Relaxed point defects in Ca2NiSi3 (Fmmm)

Each is one defect in a periodic cell, named by the atoms that it adds and removes. Nearby atoms may have rearranged, and its site needn't be the most stable one. Unless it was free, the lattice is the bulk crystal's, which may come from another functional.

One Ca vacancy (Ca19Ni10Si30), relaxed in r2SCAN:
59
Lattice="-7.9568 4.3449 6.8914 -7.9568 4.3449 -6.8914 3.9784 -13.0347 -27.5658" pbc="T T T"
Si -2.053 -8.691 -28.753
Ca 0.04 -10.871 -27.566
Ca -3.977 -6.516 -27.566
Si -2.053 -8.691 -26.378
Si -9.892 -4.368 -26.388
Ni -7.972 -4.353 -25.262
Ca 2.014 -10.861 -24.153
Ca -5.943 -6.516 -24.087
Ni -0.015 -8.698 -22.978
Si -7.939 -4.334 -23.037
Si -1.935 -8.713 -21.852
Si -5.88 -4.337 -21.85
Ca -7.961 -2.169 -20.674
Si 1.907 -8.695 -19.487
Si -5.88 -4.337 -19.499
Si -7.939 -4.334 -18.312
Ni -3.98 -4.285 -18.344
Ca -2.014 -6.522 -17.261
Ca -9.971 -2.177 -17.197
Ca -5.968 -2.166 -17.226
Si -3.982 -4.348 -16.134
Si -7.976 -0.002 -16.138
Ni -11.937 0.06 -16.113
Si -1.919 -4.358 -14.969
Si -6.049 -4.35 -14.97
Si -10.038 0.001 -14.957
Ca -7.997 -2.181 -13.783
Ca -3.988 -2.187 -13.783
Si -1.919 -4.358 -12.596
Si -10.038 0.001 -12.608
Si -5.9 -0.002 -12.599
Ni 0.003 -4.354 -11.472
Si -3.982 -4.348 -11.432
Si -7.976 -0.002 -11.428
Ca -5.968 -2.166 -10.34
Ca -1.996 -2.181 -10.333
Ca -9.953 2.163 -10.341
Si -3.973 0.008 -9.267
Ni -7.954 -0.009 -9.202
Si -6.031 0 -8.078
Si -13.857 4.343 -8.075
Ca -3.977 -2.166 -6.891
Ca -7.958 2.159 -6.891
Si -6.031 0 -5.705
Si -10.003 4.318 -5.714
Ni -11.927 4.34 -4.597
Si -3.973 0.008 -4.516
Si -7.958 4.325 -4.535
Ca -13.917 6.515 -3.453
Ca -5.96 2.171 -3.439
Ni -3.97 -0.005 -2.294
Ni -7.952 4.342 -2.313
Si -2.046 -0.027 -1.177
Si -9.873 4.352 -1.189
Ca -7.95 2.179 0
Ca -11.93 6.507 0
Si -9.873 4.352 1.189
Ni -7.952 4.342 2.313
Si -7.958 4.325 4.535

One Ni vacancy (Ca20Ni9Si30), relaxed in r2SCAN:
59
Lattice="-7.9568 4.3449 6.8914 -7.9568 4.3449 -6.8914 3.9784 -13.0347 -27.5658" pbc="T T T"
Si -1.966 -8.687 -28.697
Ca 0.001 -10.856 -27.564
Ca -3.977 -6.546 -27.563
Si -2.039 -8.688 -26.359
Si -9.872 -4.348 -26.399
Ni -7.959 -4.344 -25.262
Ca 1.996 -10.896 -24.12
Ca -5.961 -6.515 -24.116
Ni 0.013 -8.689 -22.969
Si -7.933 -4.344 -23.04
Si -1.91 -8.686 -21.871
Si -5.875 -4.344 -21.858
Ca -3.975 -6.527 -20.676
Ca -7.951 -2.178 -20.666
Si 1.923 -8.697 -19.486
Si -5.896 -4.354 -19.488
Ni -3.975 -4.372 -18.371
Si -7.937 -4.35 -18.284
Ca -1.991 -6.547 -17.233
Ca -9.94 -2.161 -17.224
Ca -5.968 -2.172 -17.226
Si -3.977 -4.378 -16.155
Si -7.958 0.033 -16.155
Ni -11.924 0.008 -16.094
Si -6.024 -4.359 -14.968
Si -1.923 -4.365 -14.969
Si -10.012 0.021 -14.969
Ca -7.951 -2.17 -13.789
Ca -3.984 -2.175 -13.789
Si -1.921 -4.344 -12.603
Si -10.014 -0.001 -12.603
Si -5.901 0.007 -12.595
Ni -0.004 -4.318 -11.48
Si -3.97 -4.339 -11.42
Si -7.965 -0.006 -11.42
Ca -5.968 -2.172 -10.343
Ca -1.988 -2.143 -10.341
Ca -9.952 2.161 -10.332
Si -4.002 -0.001 -9.257
Ni -7.968 -0.008 -9.203
Si -6.06 -0.001 -8.075
Si -13.868 4.359 -8.076
Ca -3.984 -2.167 -6.884
Ca -7.96 2.182 -6.893
Si -6.039 0.009 -5.705
Si -10.02 4.348 -5.724
Ni -11.933 4.344 -4.587
Si -7.957 4.345 -4.616
Si -3.998 0.005 -4.501
Ca -5.974 2.206 -3.446
Ca -13.93 6.515 -3.442
Ni -3.992 0 -2.295
Si -2.068 -0.003 -1.197
Si -9.969 4.342 -1.131
Ca -7.958 2.201 0.003
Ca -11.936 6.511 0.002
Si -9.896 4.343 1.207
Ni -7.957 4.345 2.297
Si -7.957 4.345 4.519

One Si vacancy (Ca20Ni10Si29), relaxed in r2SCAN:
59
Lattice="-7.9568 4.3449 6.8914 -7.9568 4.3449 -6.8914 3.9784 -13.0347 -27.5658" pbc="T T T"
Si -1.985 -8.684 -28.756
Ca 0.009 -10.859 -27.566
Ca -3.982 -6.526 -27.577
Si -2.061 -8.685 -26.391
Si -9.849 -4.339 -26.416
Ni -7.967 -4.344 -25.263
Ca 1.973 -10.897 -24.128
Ca -5.952 -6.524 -24.13
Ni -0.012 -8.696 -22.985
Si -7.904 -4.343 -23.038
Si -1.935 -8.689 -21.856
Si -5.879 -4.35 -21.849
Ca -3.974 -6.548 -20.675
Ca -7.949 -2.163 -20.663
Si 1.913 -8.691 -19.494
Si -5.897 -4.36 -19.476
Ni -3.972 -4.403 -18.372
Si -7.961 -4.347 -18.311
Ca -1.972 -6.542 -17.236
Ca -9.947 -2.164 -17.235
Ca -5.968 -2.172 -17.227
Si -3.987 -4.388 -16.155
Si -7.949 0.043 -16.155
Ni -11.925 0.007 -16.087
Si -6.049 -4.354 -14.973
Si -1.927 -4.351 -14.969
Si -10.008 0.006 -14.969
Ca -7.951 -2.157 -13.799
Ca -3.984 -2.187 -13.799
Si -1.925 -4.329 -12.598
Si -10.01 -0.015 -12.598
Si -5.891 0.001 -12.602
Ni -0.007 -4.287 -11.481
Si -3.986 -4.343 -11.419
Si -7.949 -0.002 -11.419
Ca -5.968 -2.172 -10.34
Ca -2.006 -2.148 -10.345
Ca -9.945 2.164 -10.344
Si -4.032 -0.002 -9.255
Ni -7.967 -0.007 -9.196
Si -6.056 0.005 -8.066
Si -13.843 4.354 -8.082
Ca -3.986 -2.182 -6.88
Ca -7.961 2.203 -6.893
Si -6.038 0.016 -5.693
Si -10.043 4.339 -5.742
Ni -11.925 4.344 -4.589
Si -3.974 0.002 -4.528
Ca -5.952 2.207 -3.454
Ca -13.939 6.524 -3.456
Ni -3.966 0.006 -2.311
Ni -7.957 4.345 -2.095
Si -2.043 -0.001 -1.182
Si -9.95 4.34 -1.19
Ca -7.953 2.181 -0.011
Ca -11.944 6.514 0
Si -9.875 4.34 1.175
Ni -7.957 4.345 2.288
Si -7.957 4.345 4.507
